Relaxed structures from a DFT study of MoCl3 adsorbed on Mo(111)

They can include metastable forms and reference structures, such as a clean host or a free molecule. Learned potentials proposed many of the starting structures, and made any amorphous part.

A slab (Cl3Mo85), relaxed in rev-vdW-DF2 with the first 42 atoms held:
88
Lattice="11.7814 0 0 -5.8907 10.203 0 0 0 25" pbc="T T F"
Mo 9.257 0.486 6
Mo 1.683 1.943 6
Mo 5.891 3.401 6
Mo -1.683 4.859 6
Mo 2.525 6.316 6
Mo 6.732 7.774 6
Mo -0.841 9.231 6
Mo 6.732 0.972 6.909
Mo -0.841 2.429 6.909
Mo 3.366 3.887 6.909
Mo 7.574 5.344 6.909
Mo 0 6.802 6.909
Mo 4.208 8.26 6.909
Mo -3.366 9.717 6.909
Mo 0 0 7.818
Mo 4.208 1.458 7.818
Mo 8.415 2.915 7.818
Mo 0.842 4.373 7.818
Mo 5.049 5.83 7.818
Mo -2.525 7.288 7.818
Mo 1.683 8.745 7.818
Mo 9.257 0.486 8.727
Mo 1.683 1.943 8.727
Mo 5.891 3.401 8.727
Mo -1.683 4.859 8.727
Mo 2.525 6.316 8.727
Mo 6.732 7.774 8.727
Mo -0.841 9.231 8.727
Mo 6.732 0.972 9.636
Mo -0.841 2.429 9.636
Mo 3.366 3.887 9.636
Mo 7.574 5.344 9.636
Mo 0 6.802 9.636
Mo 4.208 8.26 9.636
Mo -3.366 9.717 9.636
Mo 0 0 10.545
Mo 4.208 1.458 10.545
Mo 8.415 2.915 10.545
Mo 0.842 4.373 10.545
Mo 5.049 5.83 10.545
Mo -2.525 7.288 10.545
Mo 1.683 8.745 10.545
Mo 6.731 7.774 11.436
Mo 9.255 0.486 11.466
Mo 1.689 1.948 11.468
Mo 5.894 3.399 11.465
Mo -1.683 4.854 11.47
Mo 2.518 6.318 11.467
Mo -0.841 9.232 11.463
Mo 6.731 0.969 12.403
Mo -0.84 2.425 12.399
Mo 3.362 3.885 12.397
Mo 7.575 5.339 12.396
Mo 0 6.795 12.397
Mo 4.204 8.255 12.393
Mo -3.368 9.712 12.394
Mo 4.201 1.448 13.293
Mo 8.405 2.916 13.294
Mo 0.837 4.371 13.298
Mo 5.048 5.832 13.252
Mo -2.532 7.287 13.255
Mo 1.687 8.747 13.297
Mo 5.89 10.195 13.251
Mo 6.726 7.765 14.209
Mo 9.286 0.492 14.263
Mo 1.659 1.927 14.267
Mo 5.857 3.422 14.261
Mo -1.689 4.875 14.269
Mo 2.533 6.301 14.262
Mo -0.851 9.194 14.254
Mo 6.724 0.969 15.008
Mo -0.846 2.426 15.021
Mo 3.358 3.884 15.023
Mo 7.565 5.332 15.047
Mo -0.002 6.797 15.023
Mo 4.195 8.258 15.045
Mo -3.363 9.711 15.043
Mo 4.203 1.439 15.744
Mo 8.394 2.911 15.745
Mo 0.832 4.369 15.741
Mo 1.682 8.754 15.746
Mo 5.041 5.839 15.908
Mo -2.547 7.288 15.908
Mo 5.888 10.178 15.907
Mo 6.726 7.768 16.728
Cl 5.351 6.226 18.249
Cl -3.044 7.351 18.251
Cl 6.042 9.714 18.251

A slab (Cl3Mo85), relaxed in rev-vdW-DF2 with the first 42 atoms held:
88
Lattice="11.7814 0 0 -5.8907 10.203 0 0 0 25" pbc="T T F"
Mo 9.257 0.486 6
Mo 1.683 1.943 6
Mo 5.891 3.401 6
Mo -1.683 4.859 6
Mo 2.525 6.316 6
Mo 6.732 7.774 6
Mo -0.841 9.231 6
Mo 6.732 0.972 6.909
Mo -0.841 2.429 6.909
Mo 3.366 3.887 6.909
Mo 7.574 5.344 6.909
Mo 0 6.802 6.909
Mo 4.208 8.26 6.909
Mo -3.366 9.717 6.909
Mo 0 0 7.818
Mo 4.208 1.458 7.818
Mo 8.415 2.915 7.818
Mo 0.842 4.373 7.818
Mo 5.049 5.83 7.818
Mo -2.525 7.288 7.818
Mo 1.683 8.745 7.818
Mo 9.257 0.486 8.727
Mo 1.683 1.943 8.727
Mo 5.891 3.401 8.727
Mo -1.683 4.859 8.727
Mo 2.525 6.316 8.727
Mo 6.732 7.774 8.727
Mo -0.841 9.231 8.727
Mo 6.732 0.972 9.636
Mo -0.841 2.429 9.636
Mo 3.366 3.887 9.636
Mo 7.574 5.344 9.636
Mo 0 6.802 9.636
Mo 4.208 8.26 9.636
Mo -3.366 9.717 9.636
Mo 0 0 10.545
Mo 4.208 1.458 10.545
Mo 8.415 2.915 10.545
Mo 0.842 4.373 10.545
Mo 5.049 5.83 10.545
Mo -2.525 7.288 10.545
Mo 1.683 8.745 10.545
Mo -1.674 4.856 11.444
Mo 9.26 0.48 11.469
Mo 1.677 1.95 11.472
Mo 5.886 3.403 11.465
Mo 2.52 6.31 11.473
Mo 6.728 7.775 11.463
Mo -0.833 9.235 11.465
Mo 6.733 0.968 12.393
Mo -0.854 2.428 12.371
Mo 3.366 3.883 12.397
Mo 7.564 5.336 12.385
Mo -0.003 6.8 12.4
Mo 4.209 8.259 12.405
Mo -3.366 9.71 12.383
Mo 11.765 0.007 13.296
Mo 4.21 1.448 13.293
Mo 8.422 2.91 13.262
Mo 0.809 4.366 13.332
Mo 5.051 5.832 13.298
Mo -2.526 7.291 13.255
Mo 1.686 8.73 13.303
Mo 1.688 1.929 14.192
Mo -1.72 4.86 14.194
Mo 9.244 0.505 14.27
Mo 5.9 3.388 14.258
Mo 2.512 6.281 14.271
Mo 6.752 7.783 14.251
Mo -0.856 9.216 14.261
Mo 6.732 0.964 15.021
Mo 3.377 3.857 15.011
Mo 7.555 5.351 15.041
Mo 4.221 8.259 15.023
Mo -3.379 9.722 15.009
Mo -0.874 2.401 15.097
Mo 0.008 6.813 15.057
Mo 4.21 1.46 15.743
Mo 5.046 5.835 15.75
Mo 1.687 8.729 15.758
Mo -5.847 10.195 15.8
Mo 8.35 2.921 15.899
Mo 0.766 4.378 15.852
Mo -2.537 7.295 15.891
Mo -1.739 4.914 16.683
Cl 0.062 1.943 17.404
Cl 8.77 3.384 18.236
Cl -2.177 6.811 18.254

A slab (Cl3Mo85), relaxed in rev-vdW-DF2 with the first 42 atoms held:
88
Lattice="11.7814 0 0 -5.8907 10.203 0 0 0 25" pbc="T T F"
Mo 9.257 0.486 6
Mo 1.683 1.943 6
Mo 5.891 3.401 6
Mo -1.683 4.859 6
Mo 2.525 6.316 6
Mo 6.732 7.774 6
Mo -0.841 9.231 6
Mo 6.732 0.972 6.909
Mo -0.841 2.429 6.909
Mo 3.366 3.887 6.909
Mo 7.574 5.344 6.909
Mo 0 6.802 6.909
Mo 4.208 8.26 6.909
Mo -3.366 9.717 6.909
Mo 0 0 7.818
Mo 4.208 1.458 7.818
Mo 8.415 2.915 7.818
Mo 0.842 4.373 7.818
Mo 5.049 5.83 7.818
Mo -2.525 7.288 7.818
Mo 1.683 8.745 7.818
Mo 9.257 0.486 8.727
Mo 1.683 1.943 8.727
Mo 5.891 3.401 8.727
Mo -1.683 4.859 8.727
Mo 2.525 6.316 8.727
Mo 6.732 7.774 8.727
Mo -0.841 9.231 8.727
Mo 6.732 0.972 9.636
Mo -0.841 2.429 9.636
Mo 3.366 3.887 9.636
Mo 7.574 5.344 9.636
Mo 0 6.802 9.636
Mo 4.208 8.26 9.636
Mo -3.366 9.717 9.636
Mo 0 0 10.545
Mo 4.208 1.458 10.545
Mo 8.415 2.915 10.545
Mo 0.842 4.373 10.545
Mo 5.049 5.83 10.545
Mo -2.525 7.288 10.545
Mo 1.683 8.745 10.545
Mo -1.672 4.868 11.444
Mo 9.257 0.478 11.471
Mo 1.678 1.949 11.468
Mo 5.886 3.403 11.462
Mo 2.521 6.316 11.477
Mo 6.733 7.777 11.467
Mo -0.835 9.227 11.473
Mo 6.731 0.965 12.387
Mo -0.853 2.425 12.368
Mo 3.367 3.888 12.388
Mo 7.563 5.337 12.386
Mo 0.009 6.794 12.388
Mo 4.204 8.259 12.404
Mo -3.365 9.711 12.385
Mo 11.76 0.013 13.298
Mo 4.212 1.457 13.294
Mo 8.405 2.903 13.259
Mo 0.819 4.372 13.326
Mo 5.054 5.84 13.299
Mo -2.515 7.278 13.303
Mo 1.68 8.726 13.319
Mo 1.684 1.935 14.185
Mo -1.716 4.836 14.18
Mo -0.851 9.224 14.244
Mo 9.233 0.499 14.271
Mo 5.897 3.396 14.256
Mo 2.497 6.286 14.29
Mo 6.74 7.794 14.26
Mo 6.723 0.965 15.024
Mo 3.374 3.873 15.016
Mo 7.556 5.345 15.041
Mo 4.209 8.271 15.031
Mo -3.381 9.747 15.005
Mo -0.903 2.42 15.079
Mo 0.037 6.813 15.115
Mo 4.204 1.467 15.744
Mo 0.037 0.022 15.792
Mo 0.867 4.273 15.846
Mo 5.053 5.851 15.753
Mo -2.589 7.286 15.836
Mo 1.723 8.778 15.792
Mo 8.343 2.889 15.908
Mo -1.74 4.908 16.623
Cl 0.158 2.098 17.367
Cl -0.732 7.054 17.608
Cl 8.752 3.513 18.238

A slab (Cl3Mo85), relaxed in rev-vdW-DF2 with the first 42 atoms held:
88
Lattice="11.7814 0 0 -5.8907 10.203 0 0 0 25" pbc="T T F"
Mo 9.257 0.486 6
Mo 1.683 1.943 6
Mo 5.891 3.401 6
Mo -1.683 4.859 6
Mo 2.525 6.316 6
Mo 6.732 7.774 6
Mo -0.841 9.231 6
Mo 6.732 0.972 6.909
Mo -0.841 2.429 6.909
Mo 3.366 3.887 6.909
Mo 7.574 5.344 6.909
Mo 0 6.802 6.909
Mo 4.208 8.26 6.909
Mo -3.366 9.717 6.909
Mo 0 0 7.818
Mo 4.208 1.458 7.818
Mo 8.415 2.915 7.818
Mo 0.842 4.373 7.818
Mo 5.049 5.83 7.818
Mo -2.525 7.288 7.818
Mo 1.683 8.745 7.818
Mo 9.257 0.486 8.727
Mo 1.683 1.943 8.727
Mo 5.891 3.401 8.727
Mo -1.683 4.859 8.727
Mo 2.525 6.316 8.727
Mo 6.732 7.774 8.727
Mo -0.841 9.231 8.727
Mo 6.732 0.972 9.636
Mo -0.841 2.429 9.636
Mo 3.366 3.887 9.636
Mo 7.574 5.344 9.636
Mo 0 6.802 9.636
Mo 4.208 8.26 9.636
Mo -3.366 9.717 9.636
Mo 0 0 10.545
Mo 4.208 1.458 10.545
Mo 8.415 2.915 10.545
Mo 0.842 4.373 10.545
Mo 5.049 5.83 10.545
Mo -2.525 7.288 10.545
Mo 1.683 8.745 10.545
Mo -1.685 4.859 11.447
Mo 9.254 0.485 11.474
Mo 1.678 1.945 11.47
Mo 5.892 3.403 11.468
Mo 2.528 6.313 11.471
Mo 6.732 7.779 11.473
Mo -0.838 9.227 11.468
Mo 6.731 0.966 12.385
Mo -0.85 2.416 12.383
Mo 3.37 3.884 12.384
Mo 7.568 5.353 12.38
Mo 0.009 6.795 12.378
Mo 4.206 8.257 12.392
Mo -3.369 9.716 12.384
Mo 11.759 0.012 13.306
Mo 4.203 1.456 13.297
Mo 8.406 2.919 13.31
Mo 0.835 4.365 13.312
Mo 5.07 5.838 13.307
Mo -2.522 7.285 13.31
Mo 1.675 8.719 13.306
Mo 1.677 1.939 14.242
Mo 5.881 3.398 14.236
Mo -1.687 4.852 14.158
Mo -0.846 9.228 14.232
Mo 9.232 0.494 14.277
Mo 2.521 6.292 14.269
Mo 6.746 7.782 14.275
Mo 6.707 0.949 15.019
Mo 3.389 3.88 15.018
Mo 4.201 8.256 15.027
Mo -3.377 9.739 15.016
Mo -0.875 2.41 15.1
Mo 7.567 5.371 15.096
Mo 0.021 6.78 15.096
Mo 4.197 1.453 15.749
Mo 8.344 2.842 15.847
Mo 5.006 5.857 15.779
Mo 1.718 8.761 15.776
Mo 5.88 10.152 15.777
Mo 0.936 4.352 15.851
Mo -2.558 7.379 15.852
Mo -1.688 4.857 16.564
Cl -0.244 2.933 17.601
Cl 7.699 4.582 17.594
Cl -0.724 7.073 17.591
